Relaxed surfaces of AgTlHg2O2Si2F12 (P1)

Miller indices refer to the conventional cell with roughly a = 7.2 Å, b = 6.8 Å, c = 7.1 Å, alpha = 58.8°, beta = 60.0°, gamma = 59.4°. A slab's termination, or an adsorbate's site, needn't be the most stable one. Unless it was free, the lattice is the bulk crystal's, which may come from another functional.

A (211) slab (3 Ag, 36 F, 6 Hg, 6 O, 6 Si and 3 Tl atoms), relaxed in r2SCAN with the first 20 atoms held:
60
Lattice="6.8437 0 0 -0.4478 9.8867 0 0 0 24.4975" pbc="T T F"
F 2.145 1.383 10.813
F 4.574 1.428 10.856
F 5.548 4.027 10.922
F 1.105 4.098 10.856
F 3.3 3.152 11.928
O 3.108 6.57 11.868
Si 3.33 1.483 12
F -0.023 2.353 12.054
Si -0.084 4.072 12.096
F -0.152 5.766 12.078
Hg 4.787 7.778 12.09
F 2.954 9.672 12.099
O -0.397 9.018 12.291
Hg 1.381 7.765 12.432
F 2.134 1.482 13.233
F 4.524 1.566 13.244
F 1.147 4.096 13.25
F 5.626 3.983 13.328
Ag 3.452 4.926 13.615
Tl 6.669 0.672 13.684
F 2.096 9.097 6.858
F 5.429 5.515 7.01
F 1.048 5.562 7.245
F 4.472 9.155 7.334
F -0.253 7.512 7.574
Si 6.548 5.899 8.115
F 2.97 7.36 8.231
Si 2.987 9.07 8.22
Ag -0.416 9.438 8.194
F 3.448 0.889 8.257
O 6.701 1.499 8.518
Hg 1.562 2.614 8.73
F 6.578 4.321 8.699
O 3.209 3.867 8.763
Hg 4.967 2.67 8.898
F 1.494 9.125 9.164
F 5.29 6.308 9.28
F 0.788 6.384 9.471
F 3.868 8.983 9.635
Tl 2.954 5.659 9.787
F 5.285 6.417 14.334
F 0.879 6.684 14.531
F 6.207 8.419 15.183
O 6.724 1.863 15.403
F 4.508 0.343 15.544
Hg 1.629 2.945 15.553
Hg 4.961 2.947 15.642
Si 6.385 6.731 15.588
F 2.086 0.294 15.745
O 3.28 4.115 15.685
F -0.229 5.084 15.907
F 2.953 8.25 16.22
F 5.121 6.802 16.674
Si 2.963 9.828 16.773
F 0.564 7.167 16.854
F 3.409 1.568 17.274
Ag -0.357 9.532 17.323
Tl 2.846 6.161 17.574
F 4.265 9.504 17.828
F 1.864 9.447 18.012

A (211) slab (6 Ag, 72 F, 12 Hg, 12 O, 12 Si and 6 Tl atoms), relaxed in r2SCAN with the first 44 atoms held:
120
Lattice="9.8968 0 0 0.6193 13.6734 0 0 0 25.3092" pbc="T T F"
Ag 5.074 3.165 10.813
Ag 5.384 10.002 10.813
Tl 0.679 0.144 10.883
Tl 0.989 6.981 10.883
F 6.506 1.189 11.625
F 6.815 8.026 11.625
F 9.265 2.106 11.668
F 9.302 4.507 11.734
F 6.75 5.598 11.667
F 9.575 8.942 11.668
F 9.612 11.344 11.734
F 7.06 12.435 11.667
O 2.057 6.829 12.68
F 8.53 6.792 12.739
F 8.84 13.628 12.739
O 2.366 13.666 12.68
Si 6.552 0 12.811
Si 6.862 6.837 12.811
F 4.852 0.006 12.91
F 1.091 3.285 12.89
F 7.573 3.311 12.866
Si 9.292 3.294 12.908
Hg 3.187 5.097 12.901
F 5.162 6.842 12.91
F 1.401 10.122 12.89
F 7.883 10.148 12.866
Si 9.602 10.131 12.908
Hg 3.497 11.934 12.901
O 4.351 3.384 13.102
O 4.66 10.22 13.102
Hg 3.019 1.664 13.244
Hg 3.328 8.501 13.244
F 6.605 1.196 14.044
F 6.915 8.032 14.044
F 9.261 2.063 14.062
F 9.255 4.431 14.139
F 6.89 5.642 14.055
F 9.57 8.9 14.062
F 9.564 11.268 14.139
F 7.2 12.478 14.055
Ag 0.398 6.559 14.426
Ag 0.708 13.396 14.426
Tl 5.9 3.538 14.496
Tl 6.21 10.375 14.496
Tl 4.313 10.001 6.715
F 1.862 9.304 7.28
Ag 1.56 0.184 7.434
F 1.892 11.669 7.4
F 1.532 2.304 7.927
F 9.791 10.454 8.027
F 3.887 0.808 8.121
F 1.586 4.7 8.102
F 4.377 5.734 8.172
F 4.802 12.153 8.23
F 4.452 8.135 8.323
Si 1.515 10.357 8.51
F 3.094 10.328 9.053
F 3.304 3.364 9.227
Si 1.659 3.492 9.166
F 6.464 13.548 9.226
F 9.863 3.416 9.288
Si 4.802 13.398 9.328
O 6.735 3.439 9.401
Si 4.383 6.821 9.362
F 2.651 6.915 9.389
F 6.07 6.861 9.443
O 7.088 10.255 9.407
O 8.973 0.037 9.541
Hg 7.845 1.761 9.475
Hg 8.181 8.56 9.46
F 3.042 13.234 9.549
Hg 7.97 5.097 9.604
O 9.234 6.794 9.61
F 1.101 9.092 9.586
Hg 8.377 11.903 9.587
F 1.172 11.509 9.722
F 1.66 2.139 10.374
F 4.108 0.912 10.525
F 1.696 4.592 10.526
F 4.305 5.619 10.586
F 4.835 12.205 10.601
F 4.266 8.014 10.696
F 1.687 4.377 15.343
F 4.681 5.147 15.434
F 4.361 7.529 15.395
F 2.482 12.35 15.433
F 1.857 8.378 15.473
F 3.358 2.789 15.588
F 1.369 1.657 15.865
F 3.434 9.969 16.064
O 7.358 10.165 16.198
F 5.411 12.119 16.182
Si 1.864 3.143 16.35
O 7.058 3.262 16.277
Hg 8.292 8.345 16.339
F 0.614 10.145 16.349
O 9.342 6.641 16.441
F 5.929 0.523 16.488
Hg 8.221 1.537 16.461
Hg 8.167 5.007 16.487
F 6.298 6.678 16.459
Hg 8.512 11.865 16.517
F 3.557 0.433 16.678
Si 4.618 6.481 16.716
Si 2.053 9.484 16.725
O 9.826 13.426 16.668
F 3.042 6.089 16.841
F 0.361 3.396 17.02
Tl 2.25 13.014 17.396
Si 5.492 13.289 17.44
F 2.583 3.242 17.769
F 5.069 5.226 17.826
F 4.616 7.657 17.827
Ag 5.027 3.004 17.923
F 1.91 8.445 17.89
F 2.202 10.794 17.87
F 6.735 12.485 18.181
F 4.324 12.449 18.327
F 4.914 0.862 18.598
F 1.136 0.49 18.931

A (121) slab (4 Ag, 48 F, 8 Hg, 8 O, 8 Si and 4 Tl atoms), relaxed in r2SCAN with the first 32 atoms held:
80
Lattice="7.1998 0 0 -0.3269 9.9756 0 0 0 28.0281" pbc="T T F"
F 0.972 5.856 11.591
F 5.78 5.717 11.652
O 0.017 0.888 12.631
Tl 5.612 2.235 12.553
F 3.384 6.439 12.649
Si 3.408 8.126 12.705
O 3.716 3.064 12.844
F -0.099 4.061 12.765
Si -0.181 5.785 12.799
F 3.398 9.813 12.756
Hg 2.01 1.709 12.921
F 6.951 7.462 12.87
F 2.148 8.114 13.876
F 4.535 8.055 13.944
F 5.839 5.665 14.02
F 1.04 5.757 14.008
Hg 3.579 4.379 14.451
Ag 6.436 9.386 14.497
F 1.2 3.043 14.929
F 5.98 3.022 14.882
F 4.747 0.713 14.995
F 2.355 0.574 15.056
O 3.465 5.722 16.035
Tl 1.86 7.068 15.957
F -0.041 1.297 16.052
Si -0.017 2.984 16.108
Si 3.594 0.642 16.203
F -0.027 4.671 16.16
O -0.036 7.897 16.248
F 3.349 8.895 16.169
F 3.526 2.32 16.274
Hg 5.458 6.542 16.325
F 1.953 9.745 7.113
F 1.728 5.786 7.44
F 4.667 0.086 7.481
Ag 7.136 0.084 7.632
F 3.071 1.887 7.838
F 0.532 3.16 7.824
F 5.37 3.491 8.181
Hg 2.836 3.991 8.232
Si 3.273 0.24 8.401
F 3.096 8.535 8.833
Si 6.725 3.307 9.16
F 6.912 5.015 9.171
F 1.838 0.346 9.332
F 6.566 1.636 9.271
Tl 1.507 6.901 9.351
O 3.315 5.785 9.53
Hg 5.123 6.828 9.538
O 6.911 7.998 9.489
F 4.113 0.726 9.731
F 0.886 3.231 10.192
F 5.658 3.396 10.524
Hg -0.247 9.415 11.069
Ag 3.005 4.433 11.259
F 2.215 8.198 11.459
F 4.622 8.23 11.524
F 1.133 3.004 17.326
F 5.953 2.993 17.291
F 2.451 0.463 17.444
F 4.839 0.548 17.377
Hg -0.22 9.233 17.928
F 2.128 6.802 18.058
F 5.307 5.226 18.646
Ag 2.886 4.842 18.661
F 6.866 6.829 19.136
F 4.489 8.249 19.122
Tl 5.195 1.878 19.242
O 7.048 0.801 19.331
Hg 1.675 1.788 19.477
O 3.393 2.884 19.498
F 0.724 4.8 19.691
Si 6.429 5.4 19.841
F 1.9 8.707 20.053
F 4.032 0.164 20.244
F 5.971 3.819 20.36
F 3.218 6.74 20.418
Si 3.444 8.365 20.354
F 6.019 6.023 21.224
F 3.976 8.466 21.84

A (111) slab (2 Ag, 24 F, 4 Hg, 4 O, 4 Si and 2 Tl atoms), relaxed in r2SCAN with the first 16 atoms held:
40
Lattice="6.8437 0 0 3.2164 6.2192 0 0 0 25.8621" pbc="T T F"
O 3.715 2.855 11.228
Tl 3.49 4.919 11.467
Hg 2.055 1.729 11.784
Hg 5.493 1.918 12.07
O 0.376 0.618 12.306
F 3.96 0.085 12.944
F 8.433 4.237 12.918
F 6.032 4.217 13.014
Si 7.244 4.936 13.943
F 3.785 4.089 14.34
F 2.63 2.002 14.46
F 5.058 2.063 14.469
Ag 0.721 0.294 14.683
F 7.305 3.513 14.907
F 8.475 5.626 14.868
F 6.11 5.579 14.997
F 4.521 5.445 7.046
F 2.187 1.43 7.144
F 6.61 1.163 7.674
Si 1.152 0.493 8.033
Ag 3.454 3.249 8.043
F 8.079 3.859 8.646
F 6.669 5.81 8.646
F 5.663 3.62 8.954
F 3.658 5.55 9.18
F 1.66 1.277 9.384
Si 6.909 4.518 9.626
F 8.173 5.376 10.51
F 7.128 3.229 10.76
F 5.765 5.222 10.758
Si 3.817 2.77 15.343
F 2.617 3.454 16.439
F 4.98 3.592 16.371
F 3.922 1.488 16.471
O 0.677 0.849 16.943
Tl 7.168 3.037 17.107
Hg 5.583 6.056 17.483
Hg 8.953 6.153 17.482
O 7.292 5.038 17.961
F 5.984 2.231 18.678
